Relaxed structures from a DFT study of an O vacancy near the interface of SiO2 on 4H-SiC(1-100)

They can include metastable forms and reference structures, such as a clean host or a free molecule. Learned potentials proposed many of the starting structures, and made any amorphous part.

A periodic cell (C160H8O137Si224), relaxed in HSE06:
529
Lattice="12.3112 10.0772 0 -12.3112 10.0772 0 -0.1149 0.7693 25.09" pbc="T T T"
Si -4.682 5.18 0.203
Si 4.536 5.263 0.173
C -4.541 7.087 0.216
C 7.767 7.061 0.207
C -7.692 7.226 0.168
C 4.612 7.182 0.16
H -9.266 10.034 0.214
H 3.042 10.024 0.183
Si -4.682 15.227 0.19
Si 4.535 15.38 0.179
Si 1.483 5.289 0.328
C 1.494 7.179 0.253
Si 1.485 15.377 0.327
C 1.5 17.267 0.253
Si -1.561 5.147 0.368
C -1.564 7.038 0.38
Si -1.558 15.222 0.368
C -1.563 17.114 0.376
C -6.231 14.6 1.023
Si 3.032 2.776 1.13
C -3.157 4.544 1.144
Si -6.137 7.783 1.078
Si 3.063 7.755 1.138
Si 6.17 7.762 1.06
Si -6.198 12.655 1.066
Si 6.101 12.773 1.148
Si 3.036 12.87 1.127
C -3.153 14.621 1.147
C 6.078 14.664 1.062
Si -0.015 2.65 1.176
Si -3.125 2.698 1.242
C -0.008 4.535 1.188
C 3.041 4.669 1.188
Si -9.248 7.764 1.151
Si -3.09 7.76 1.216
Si -0.027 7.758 1.198
Si 9.217 7.751 1.209
C -9.27 9.625 1.232
C -0.075 9.636 1.21
C 3.049 9.625 1.206
C 6.172 9.649 1.173
C 9.194 9.649 1.197
C -6.142 9.654 1.237
C -3.117 9.654 1.204
Si -0.009 12.725 1.171
C -0.004 14.613 1.186
C 3.044 14.766 1.192
Si -0.025 17.838 1.194
C -0.075 19.717 1.213
Si -3.111 12.78 1.258
C 1.532 2.085 2.039
Si 1.505 10.27 2.048
Si 4.598 10.278 2.029
C -7.76 12.157 2.002
C 1.539 12.165 2.035
C 4.556 12.179 2.01
C -1.567 2.08 2.084
Si -10.813 10.27 2.062
Si -7.726 10.264 2.069
Si -4.632 10.255 2.134
Si -1.583 10.263 2.114
Si 7.667 10.264 2.101
Si 10.724 10.262 2.11
C -4.658 12.145 2.08
C -1.555 12.157 2.091
C 7.635 12.163 2.078
C 6.154 7.095 2.849
Si -6.197 5.218 2.885
Si -3.127 5.211 2.928
Si 6.115 5.184 2.858
C -6.157 7.115 2.872
C 3.058 7.131 2.924
Si -3.127 15.288 2.926
C 3.059 17.214 2.935
Si -0.025 5.199 2.959
Si 3.051 5.244 2.951
C -3.098 7.107 2.963
C -0.022 7.099 2.954
Si -0.023 15.276 2.957
Si 3.051 15.328 2.958
C -3.098 17.182 2.958
C -0.021 17.177 2.952
Si -1.568 2.701 3.843
Si 1.518 2.704 3.821
C -4.664 4.592 3.81
C -1.58 4.589 3.824
C 1.516 4.593 3.846
C 4.591 4.589 3.801
Si -7.703 7.746 3.8
Si -4.642 7.73 3.829
Si -1.558 7.73 3.848
Si 1.518 7.744 3.829
Si 4.61 7.742 3.781
Si 7.665 7.726 3.812
C -10.811 9.632 3.837
C -7.718 9.632 3.838
C 1.505 9.632 3.826
C 4.6 9.633 3.807
Si -7.732 12.777 3.79
Si -4.657 12.775 3.831
Si -1.562 12.779 3.847
Si 1.519 12.781 3.819
Si 4.575 12.785 3.802
Si 7.654 12.781 3.836
C -4.664 14.662 3.801
C -1.579 14.666 3.824
C 1.516 14.671 3.848
C 4.59 14.675 3.813
Si -1.56 17.807 3.844
Si 1.516 17.822 3.834
C -4.633 9.615 3.879
C -1.57 9.618 3.867
C 7.669 9.617 3.853
C 10.738 9.618 3.864
Si -0.031 0.182 4.731
C -0.027 2.079 4.713
Si -9.265 10.258 4.715
Si -6.183 10.258 4.724
Si -3.099 10.256 4.75
Si -0.025 10.259 4.728
Si 3.053 10.257 4.7
Si 6.126 10.259 4.71
Si 9.204 10.254 4.738
C -9.262 12.153 4.699
C -6.196 12.151 4.691
C -3.106 12.153 4.722
C -0.022 12.156 4.715
C 3.049 12.153 4.701
C 6.114 12.154 4.693
C 9.202 12.152 4.721
Si -4.65 5.222 5.592
Si -1.572 5.222 5.601
Si 1.509 5.223 5.618
Si 4.593 5.221 5.578
C -7.711 7.118 5.584
C -4.641 7.112 5.601
C -1.562 7.112 5.617
C 1.514 7.118 5.61
C 4.601 7.118 5.57
C 7.669 7.112 5.589
Si -4.652 15.298 5.583
Si -1.572 15.3 5.6
Si 1.508 15.301 5.62
Si 4.59 15.3 5.589
C -1.563 17.19 5.614
C 1.513 17.195 5.615
Si -0.034 2.704 6.484
C -3.105 4.591 6.484
C -0.041 4.594 6.498
C 3.056 4.593 6.492
Si -6.176 7.741 6.48
Si -3.101 7.74 6.497
Si -0.028 7.74 6.505
Si 3.062 7.738 6.48
Si 6.135 7.74 6.471
C -9.267 9.627 6.489
C -6.178 9.628 6.491
C -3.093 9.628 6.514
C -0.027 9.627 6.5
C 3.049 9.627 6.478
C 6.132 9.628 6.48
C 9.213 9.628 6.506
Si -9.266 12.779 6.468
Si -6.186 12.777 6.457
Si -3.101 12.78 6.492
Si -0.032 12.781 6.485
Si 3.044 12.779 6.471
Si 6.125 12.777 6.459
Si 9.21 12.779 6.493
C -6.19 14.664 6.462
C -3.106 14.669 6.48
C -0.041 14.671 6.499
C 3.054 14.669 6.497
C 6.121 14.664 6.467
Si -3.104 17.817 6.49
Si -0.03 17.817 6.506
Si 3.059 17.816 6.489
C -0.031 19.705 6.503
C -7.722 12.151 7.324
C 4.589 12.151 7.324
C -1.56 2.085 7.395
C 1.498 2.077 7.354
Si -10.806 10.26 7.379
Si -7.722 10.257 7.358
Si -4.637 10.261 7.375
Si -1.556 10.264 7.399
Si 1.51 10.259 7.374
Si 4.59 10.256 7.352
Si 7.671 10.26 7.369
Si 10.751 10.263 7.397
C -4.647 12.154 7.35
C -1.559 12.163 7.395
C 1.499 12.153 7.356
C 7.664 12.154 7.351
C -6.166 7.113 8.248
C 6.145 7.114 8.24
Si -6.189 15.299 8.228
Si 6.123 15.299 8.233
Si -3.101 5.226 8.262
Si -0.049 5.224 8.28
Si 3.055 5.22 8.277
C -3.099 7.118 8.271
C -0.037 7.116 8.288
C 3.063 7.115 8.267
Si -3.103 15.303 8.259
Si -0.05 15.301 8.281
Si 3.054 15.297 8.282
C -3.101 17.196 8.266
C -0.038 17.193 8.289
C 3.061 17.191 8.273
Si 1.487 2.695 9.122
C -4.654 4.593 9.092
C 1.49 4.586 9.144
Si -7.689 7.729 9.143
Si 1.515 7.741 9.15
Si 4.623 7.73 9.137
Si 7.675 7.746 9.146
C -7.715 9.613 9.122
C -4.628 9.631 9.144
C 4.597 9.613 9.116
C 7.681 9.631 9.14
Si -7.718 12.78 9.074
Si -4.647 12.783 9.116
Si 1.487 12.772 9.123
Si 4.593 12.78 9.075
Si 7.664 12.783 9.117
C -4.655 14.67 9.09
C 1.488 14.663 9.147
Si -1.559 2.711 9.182
C -1.583 4.603 9.208
C 4.609 4.592 9.161
Si -4.635 7.746 9.151
Si -1.579 7.746 9.184
C -10.811 9.627 9.156
C -1.551 9.636 9.176
C 1.503 9.627 9.152
C 10.757 9.636 9.174
Si -1.558 12.789 9.181
C -1.585 14.681 9.207
C 4.608 14.669 9.164
Si -1.582 17.824 9.182
Si 1.512 17.818 9.153
C -9.259 12.121 9.904
C -6.201 12.145 9.949
C 3.053 12.121 9.905
C 6.11 12.145 9.95
Si -9.251 10.225 10.005
Si 3.062 10.225 10.002
Si -6.182 10.263 9.988
Si -3.092 10.273 10.042
Si 6.129 10.263 9.985
Si 9.217 10.273 10.041
C -3.115 12.156 10.013
C 9.196 12.156 10.013
C -0.014 2.096 10.102
Si -0.021 10.268 10.082
C -0.014 12.173 10.102
Si -0.023 20.346 10.083
Si -4.662 5.233 10.837
Si -4.663 15.311 10.835
Si 1.481 5.233 10.91
C -7.645 7.112 10.928
C -4.63 7.133 10.933
C 1.518 7.124 10.926
C 4.667 7.112 10.922
C 7.68 7.133 10.93
Si 1.481 15.311 10.912
C 1.517 17.201 10.929
Si 4.648 5.219 10.971
Si -1.595 5.256 11.014
C -1.601 7.149 10.99
Si -1.596 15.333 11.013
Si 4.648 15.296 10.974
C -1.603 17.227 10.989
Si -9.276 12.775 11.599
Si 3.036 12.776 11.6
C 3.033 4.585 11.731
Si -6.243 12.753 11.699
Si 6.068 12.753 11.7
C 3.033 14.664 11.733
C -3.192 4.564 11.775
Si 3.111 7.695 11.765
Si -6.135 7.806 11.826
Si -0.03 7.76 11.803
Si 6.176 7.806 11.823
C -9.236 9.567 11.787
C 3.076 9.567 11.784
C -6.172 9.679 11.753
C -3.088 9.697 11.831
C 6.138 9.679 11.75
C 9.221 9.697 11.83
Si -3.102 12.763 11.782
Si 9.209 12.763 11.783
C -6.104 14.625 11.842
C -3.193 14.642 11.774
C 6.207 14.625 11.844
Si -0.032 17.837 11.804
Si 3.11 17.772 11.769
Si -0.012 2.751 11.916
C -0.046 4.647 11.92
Si -3.137 7.82 11.868
C -0.017 9.625 11.879
Si -0.013 12.828 11.916
C -0.047 14.725 11.92
Si -3.139 17.897 11.867
C -0.019 19.702 11.88
C 1.615 2.049 12.645
Si -7.719 10.28 12.64
Si 4.593 10.28 12.638
C 1.615 12.129 12.643
C -7.796 12.169 12.576
C -4.708 12.201 12.623
C 4.515 12.17 12.578
C 7.604 12.2 12.623
C -1.576 2.088 12.703
Si -10.74 10.22 12.683
Si 1.572 10.223 12.68
Si -4.662 10.335 12.659
Si 7.648 10.335 12.657
C -1.576 12.165 12.703
Si -1.548 10.294 12.784
Si 10.762 10.293 12.785
O -3.617 4.943 13.127
O -3.618 15.021 13.126
O 3.281 6.922 13.216
O 3.278 17.001 13.222
O -0.075 7.1 13.302
O -0.08 17.176 13.303
Si 2.986 5.334 13.433
Si 2.984 15.412 13.436
O -5.924 7.51 13.454
O 6.384 7.511 13.451
O -3.34 7.571 13.498
Si -5.158 14.524 13.503
Si 7.154 14.523 13.504
O -3.344 17.649 13.498
Si 0.08 5.505 13.607
Si 0.078 15.582 13.606
H -1.645 2.478 13.727
H -1.644 12.555 13.727
O 2.124 2.526 13.924
O 2.122 12.604 13.923
O -4.997 12.914 13.86
O 7.315 12.912 13.861
H -7.679 9.832 14.046
H 4.633 9.83 14.044
Si -8.548 12.858 14.108
Si 3.761 12.858 14.11
O 1.562 5.247 14.178
O -10.576 9.71 14.212
O -4.7 9.733 14.174
O 1.737 9.723 14.212
O 7.607 9.734 14.172
O 1.56 15.324 14.178
O 3.999 4.405 14.306
Si -4.653 8.108 14.324
Si 7.654 8.109 14.324
O 3.997 14.482 14.309
O -1.485 9.839 14.359
O 10.822 9.839 14.36
O -5.681 5.121 14.837
O -0.919 5.091 14.804
O -5.68 15.2 14.837
O -0.921 15.166 14.802
O -8.113 12.173 15.476
O 4.193 12.171 15.479
O 2.8 7.755 15.739
Si 1.771 9.014 15.658
Si 1.766 19.087 15.664
O 2.789 17.824 15.765
O -4.65 7.84 15.918
O 7.654 7.845 15.919
Si -1.118 9.429 15.887
Si -1.125 19.508 15.889
O 0.246 8.546 15.956
O 0.238 18.624 15.961
Si -0.968 4.694 16.37
O -7.228 6.423 16.446
Si -0.966 14.772 16.369
Si 6.111 15.249 16.362
Si -6.198 15.25 16.363
O -1.293 3.113 16.462
O 5.085 6.424 16.45
O -1.29 13.19 16.464
O -2.345 8.688 16.6
O -2.357 18.777 16.603
O -10.015 10.115 16.736
O 2.298 10.11 16.741
Si -8.31 7.541 16.837
Si 3.996 7.539 16.825
O -0.796 10.713 16.792
O 11.51 10.716 16.792
Si -8.107 12.93 16.907
Si 4.205 12.927 16.911
O -6.823 13.88 16.948
O 5.491 13.876 16.947
O 2.956 3.859 17.097
O 0.457 4.937 17.136
O -2.173 5.468 17.096
O -7.675 9.042 17.078
O 4.636 9.035 17.083
O 2.963 13.94 17.107
O 0.461 15.015 17.133
O -2.169 15.549 17.093
O -4.875 5.28 17.227
Si -3.797 8.369 17.229
Si 8.503 8.375 17.233
O -4.871 15.353 17.226
Si -0.619 2.049 17.475
Si -0.609 12.126 17.472
O 0.93 2.435 17.719
Si -8.707 10.166 17.703
Si 3.605 10.16 17.708
O 0.94 12.514 17.711
Si 1.535 3.932 17.839
Si 1.538 14.013 17.84
O -8.114 11.66 17.916
O 4.197 11.656 17.919
Si -3.513 5.548 17.997
O -4.515 9.659 17.955
O 7.778 9.657 17.967
Si -3.509 15.628 17.995
O 3.265 7.121 18.213
O 3.307 17.2 18.242
O -3.641 7.155 18.326
O -3.644 17.234 18.324
O -1.283 2.151 18.935
O -1.265 12.231 18.935
O -3.445 4.384 19.139
O -3.43 14.467 19.14
O -9.11 9.624 19.175
O 3.205 9.612 19.18
O 1.81 4.338 19.376
O 1.805 14.425 19.377
Si -4.288 10.231 19.489
Si 8.003 10.227 19.505
Si 3.339 8.035 19.55
Si -8.97 8.055 19.569
O -2.722 9.811 19.64
O 9.571 9.812 19.649
O -4.417 11.891 19.764
O 7.872 11.889 19.788
O -7.52 7.83 20.229
O 4.812 7.783 20.151
Si -3.755 13.352 20.301
Si 8.536 13.36 20.313
O -0.614 8.195 20.372
O 2.065 17.739 20.445
O -0.627 18.272 20.388
Si -1.052 2.192 20.536
O 2.081 7.645 20.458
O 6.993 9.338 20.469
O -5.3 9.358 20.456
Si -1.031 12.269 20.536
Si -1.64 9.406 20.764
Si -1.657 19.483 20.772
Si 1.201 4.356 20.87
Si 1.208 14.445 20.877
O 0.178 3.115 21.013
O 0.403 5.763 21.047
O 0.192 13.196 21.021
O -2.427 2.833 21.091
Si 0.618 7.37 21.072
Si 6.1 8.087 21.07
Si -6.214 8.155 21.114
O -0.785 10.755 21.063
O 11.505 10.757 21.068
O -2.41 12.903 21.086
O 0.405 15.85 21.061
Si 0.615 17.458 21.081
O -5.42 6.75 21.32
O 6.931 6.701 21.253
O -4.537 14.28 21.419
O 7.763 14.315 21.419
O 2.422 4.15 21.95
O -2.63 9.004 21.969
O 9.662 8.995 21.971
O 2.436 14.248 21.95
Si -4.532 5.689 22.178
Si -4.511 15.74 22.158
O -3.09 6.461 22.365
O -3.074 16.517 22.352
O 5.475 8.36 22.528
O 0.64 7.895 22.586
O -6.79 8.557 22.563
O 0.666 17.995 22.59
Si -2.938 7.919 23.09
O 2.931 8.992 23.147
Si -2.94 17.974 23.083
O -9.357 9.052 23.163
Si 2.735 4.506 23.497
Si 2.745 14.604 23.499
Si 4.471 8.937 23.628
O -4.997 5.482 23.73
Si 1.401 8.797 23.665
Si -7.823 9.065 23.673
O -11.552 10.317 23.708
O 0.738 10.296 23.701
O -4.985 15.531 23.71
Si 1.425 18.898 23.669
O 4.089 5.411 23.752
O 4.97 10.497 23.759
O 4.091 15.519 23.762
O 1.453 5.411 23.923
O 7.998 8.229 23.926
O -4.299 8.285 23.943
O -7.392 10.65 23.881
O -1.848 10.956 23.925
O 7.649 10.977 23.882
O 10.491 10.95 23.919
O 1.458 15.507 23.921
H -1.627 5.501 24.047
O -4.734 11.119 23.956
H -1.627 15.575 24.048
O -1.658 8.12 24.067
O -1.664 18.192 24.061
Si -0.333 1.043 24.589
O 2.88 3.26 24.57
Si -0.35 11.112 24.584
Si 6.175 11.195 24.574
Si -3.263 11.317 24.644
Si 9.069 11.285 24.625
O 2.866 13.357 24.571
Si -6.183 11.372 24.719
O -0.095 2.659 24.787
O -0.099 12.726 24.785
O 5.964 12.803 24.764
O -3.204 12.938 24.84
O 9.079 12.905 24.833
